Relaxed structures from a DFT study of interstitial O in amorphous In-Ga-Zn oxide (In:Ga:Zn = 5:1:6)

They can include metastable forms and reference structures, such as a clean host or a free molecule. Learned potentials proposed many of the starting structures, and made any amorphous part.

A periodic cell (Ga6In30O91Zn36, charge -2), relaxed in r2SCAN:
163
Lattice="12.7451 0 0 0 12.7451 0 0 0 12.7451" pbc="T T T"
O 6.157 1.531 0.086
O 6.771 4.469 0.183
O 10.474 6.25 0.25
O 8.997 12.518 0.191
Ga 2.929 5.117 0.309
O 1.088 11.508 0.276
O 4.754 10.988 0.532
O 3.713 3.435 0.627
O 9.323 8.902 0.551
O 4.155 6.372 0.781
Zn 11.275 9.213 0.829
O 1.244 1.72 0.874
Zn 8.571 4.001 0.857
Zn 12.463 2.877 1.14
O 1.309 5.661 1.088
Zn 2.937 11.603 1.109
Zn 12.352 12.497 1.124
Zn 8.954 10.825 1.205
O 10.959 11.059 1.429
In 5.756 3.089 1.482
O 2.527 9.525 1.579
O 7.089 7.031 1.742
In 9.122 7.002 1.659
Zn 3.265 7.697 1.802
In 9.365 1.258 1.861
In 5.691 9.619 1.921
O 11.474 1.228 2.099
O 7.694 2.549 2.174
In 2.623 2.249 2.267
O 9.133 4.953 2.42
O 12.188 8.683 2.523
O 7.676 10.062 2.512
O 2.952 12.658 2.816
O 12.274 3.867 2.873
O 4.607 2.155 2.976
O 4.794 8.117 3.101
O 2.776 4.193 3.155
In 1.084 5.422 3.244
In 1.242 9.462 3.2
O 9.056 12.364 3.245
O 5.908 4.62 3.327
O 0.374 11.452 3.259
Zn 6.152 6.657 3.429
O 2.016 7.351 3.359
In 10.995 11.453 3.522
Zn 10.68 4.875 3.62
O 9.67 7.504 3.613
O 5.303 11.005 3.607
In 4.865 0.293 3.728
In 7.916 3.742 3.902
Zn 7.317 11.457 3.909
O 1.311 1.735 4.008
O 9.677 2.381 3.965
Ga 11.392 8.054 4.027
Ga 1.56 12.607 4.048
In 11.808 2.098 4.105
Zn 8.438 9.03 4.054
Ga 4.272 4.36 4.249
O 12.03 6.215 4.185
O 6.815 0.494 4.639
O 10.357 9.791 4.604
In 3.472 7.867 4.838
Zn 9.076 0.809 4.9
O 7.243 7.521 4.894
O 2.425 9.789 4.899
O 11.208 0.193 5.009
O 9.324 4.885 5.167
O 4.339 6.008 5.193
Zn 4.267 10.609 5.301
Zn 8.913 6.713 5.431
O 7.638 10.221 5.526
O 1.605 4.989 5.602
O 12.41 8.4 5.628
In 1.75 2.912 5.799
O 7.132 3.183 5.815
O 3.92 3.342 5.779
O 1.497 12.301 5.84
O 4.305 12.587 5.794
O 12.387 2.778 6.007
In 0.174 6.393 6.161
O 4.669 8.978 6.27
Zn 6.568 8.585 6.354
Zn 12.393 12.467 6.442
In 6.188 0.741 6.587
O 2.035 7.454 6.574
O 8.624 0.303 6.736
Zn 8.613 4.005 6.74
In 10.774 9.424 6.651
Zn 5.651 3.839 6.849
O 9.847 7.588 6.882
In 1.362 9.463 6.898
Ga 8.142 11.22 6.955
In 3.279 5.736 7.063
Ga 2.909 12.555 7.097
O 12.375 10.62 7.23
O 1.976 1.585 7.444
Zn 11.644 3.509 7.596
O 11.868 5.443 7.631
O 2.84 10.7 7.691
O 6.569 11.703 7.767
O 5.543 2.155 7.889
O 9.728 2.954 7.912
O 9.505 10.534 7.925
O 5.239 5.321 7.968
O 11.837 0.293 8.213
In 9.9 0.907 8.283
O 8.277 5.427 8.263
O 6.427 8.492 8.346
Zn 4.366 8.876 8.278
In 10.256 6.315 8.54
O 2.558 4.344 8.569
O 3.867 0.245 8.707
In 3.42 2.354 8.777
O 3.502 7.183 8.898
Zn 0.623 1.278 8.964
In 6.679 6.573 9.143
O 0.63 8.952 9.11
Zn 12.487 11.156 9.162
O 12.267 2.915 9.396
Zn 8.71 3.833 9.46
Zn 5.926 1.454 9.64
In 6.398 10.839 9.635
Zn 3.024 11.429 9.581
Zn 9.556 9.717 9.71
Zn 3.956 5.292 9.785
O 10.292 7.864 9.95
O 1.242 12.203 9.863
O 4.481 10.15 9.953
In 1.878 7.565 10.111
O 9.666 0.952 10.329
O 7.445 2.713 10.272
In 0.992 4.197 10.288
O 10.131 4.799 10.303
O 4.671 2.843 10.418
O 1.929 2.217 10.479
O 0.268 6.237 10.472
Zn 11.981 8.714 10.487
O 11.137 10.653 10.51
O 5.575 5.701 10.725
O 8.011 10.206 10.678
O 6.416 12.68 10.686
In 10.985 2.692 11.166
Zn 6.169 3.873 11.164
O 2.624 5.183 11.248
O 7.76 7.02 11.175
Zn 9.568 6.406 11.31
Zn 10.538 12.231 11.5
O 2.645 8.734 11.61
In 1.288 0.5 11.748
In 7.96 1.188 11.721
Zn 3.525 2.251 11.848
Zn 4.367 9.506 11.847
O 11.927 0.806 11.936
Zn 7.838 8.832 11.982
O 12.399 3.911 12.188
O 3.356 0.35 12.251
O 12.526 8.386 12.346
Zn 5.249 12.638 12.351
In 12.48 6.112 12.521
O 9.459 2.562 12.697
In 6.097 6.536 12.679
O 5.942 8.702 12.654
Zn 1.323 9.578 12.702

A periodic cell (Ga6In30O91Zn36, charge -2), relaxed in HSE06:
163
Lattice="12.7451 0 0 0 12.7451 0 0 0 12.7451" pbc="T T T"
O 6.195 1.548 0.106
O 6.754 4.471 0.204
O 9.004 12.543 0.205
Ga 2.941 5.1 0.326
O 10.506 6.288 0.25
O 1.097 11.52 0.282
O 4.767 11.005 0.519
O 9.321 8.912 0.561
O 3.733 3.428 0.66
O 4.149 6.384 0.751
O 1.267 1.736 0.875
Zn 8.556 3.999 0.86
Zn 11.271 9.214 0.851
Zn 12.471 2.871 1.149
O 1.317 5.662 1.083
Zn 2.95 11.628 1.105
Zn 12.35 12.492 1.141
Zn 8.951 10.837 1.21
In 5.763 3.091 1.504
O 10.946 11.066 1.461
In 9.136 7.007 1.648
O 2.538 9.523 1.563
O 7.113 7.02 1.716
Zn 3.28 7.692 1.814
In 9.364 1.266 1.891
In 5.684 9.642 1.915
O 11.464 1.235 2.111
O 7.702 2.566 2.194
In 2.63 2.253 2.279
O 9.149 4.967 2.406
O 12.215 8.688 2.526
O 7.659 10.078 2.508
O 2.949 12.661 2.829
O 12.282 3.865 2.882
O 4.612 2.131 2.965
O 4.798 8.136 3.103
O 2.768 4.196 3.161
In 1.09 5.426 3.226
In 1.256 9.478 3.17
O 0.359 11.456 3.239
O 5.883 4.635 3.309
O 9.02 12.388 3.274
Zn 6.164 6.67 3.396
O 2.028 7.344 3.355
In 10.973 11.476 3.538
Zn 10.704 4.891 3.606
O 9.697 7.522 3.588
O 5.298 11.028 3.588
In 4.857 0.302 3.75
In 7.941 3.794 3.889
Zn 7.3 11.461 3.933
O 1.306 1.749 4.003
O 9.663 2.379 3.982
Ga 11.413 8.063 4.021
Zn 8.444 9.038 4.035
Ga 1.528 12.625 4.023
In 11.789 2.106 4.118
O 12.067 6.227 4.17
Ga 4.265 4.372 4.252
O 10.373 9.797 4.6
O 6.755 0.464 4.777
In 3.456 7.843 4.846
Zn 8.999 0.84 4.934
O 7.262 7.519 4.862
O 2.4 9.759 4.882
O 11.209 0.206 4.994
O 9.388 4.906 5.148
O 4.312 5.997 5.222
Zn 4.229 10.573 5.245
Zn 8.935 6.722 5.404
O 7.647 10.218 5.525
O 1.612 4.978 5.641
O 12.401 8.381 5.636
O 3.911 3.307 5.746
In 1.744 2.906 5.798
O 7.151 3.337 5.768
O 1.44 12.306 5.805
O 4.213 12.534 5.764
O 12.39 2.79 6.004
In 0.175 6.38 6.152
Zn 6.562 8.569 6.322
O 4.656 8.973 6.255
Zn 12.35 12.451 6.442
O 2.022 7.449 6.584
In 10.769 9.406 6.64
In 5.986 0.562 6.692
Zn 8.647 4.033 6.718
O 8.687 0.262 6.777
Zn 5.633 3.811 6.812
O 9.856 7.578 6.874
In 1.333 9.449 6.865
Ga 8.173 11.211 6.949
In 3.258 5.715 7.083
Ga 2.817 12.535 7.069
O 12.357 10.604 7.215
O 1.968 1.577 7.441
Zn 11.661 3.53 7.603
O 11.867 5.468 7.633
O 2.755 10.709 7.672
O 6.589 11.619 7.785
O 5.571 2.137 7.875
O 9.74 2.963 7.901
O 9.493 10.463 7.915
O 5.21 5.277 7.975
O 11.838 0.288 8.221
In 9.922 0.935 8.293
O 8.293 5.428 8.269
O 6.426 8.383 8.301
Zn 4.428 8.808 8.282
In 10.253 6.328 8.534
O 3.89 0.22 8.609
O 2.558 4.304 8.57
In 3.426 2.317 8.778
O 3.476 7.159 8.903
Zn 0.618 1.273 8.974
In 6.668 6.51 9.122
O 0.581 8.97 9.114
Zn 12.51 11.132 9.157
O 12.274 2.924 9.411
Zn 8.744 3.838 9.45
Zn 3.038 11.418 9.533
Zn 6 1.542 9.654
Zn 9.543 9.714 9.712
In 6.403 10.897 9.692
Zn 3.945 5.273 9.794
O 10.291 7.856 9.949
O 4.513 10.147 9.921
O 1.26 12.195 9.873
In 1.858 7.626 10.071
O 9.675 0.993 10.333
O 7.472 2.759 10.314
In 1.011 4.178 10.295
O 10.152 4.809 10.303
O 4.67 2.829 10.411
O 1.93 2.184 10.462
O 0.353 6.229 10.504
Zn 11.95 8.738 10.518
O 11.123 10.668 10.501
O 5.576 5.702 10.722
O 7.992 10.184 10.683
O 6.439 12.732 10.687
In 11.003 2.702 11.183
Zn 6.149 3.879 11.194
O 7.76 6.997 11.205
O 2.663 5.037 11.275
Zn 9.578 6.405 11.311
Zn 10.546 12.258 11.49
O 2.64 8.786 11.553
In 7.987 1.221 11.75
In 1.297 0.491 11.753
Zn 3.494 2.29 11.849
Zn 4.373 9.516 11.835
O 11.945 0.814 11.94
Zn 7.828 8.809 11.992
O 12.405 3.917 12.193
O 3.362 0.375 12.255
O 12.53 8.402 12.356
Zn 5.254 12.684 12.361
In 12.499 6.115 12.517
O 9.479 2.572 12.713
In 6.098 6.536 12.675
O 5.926 8.701 12.67
Zn 1.334 9.587 12.693
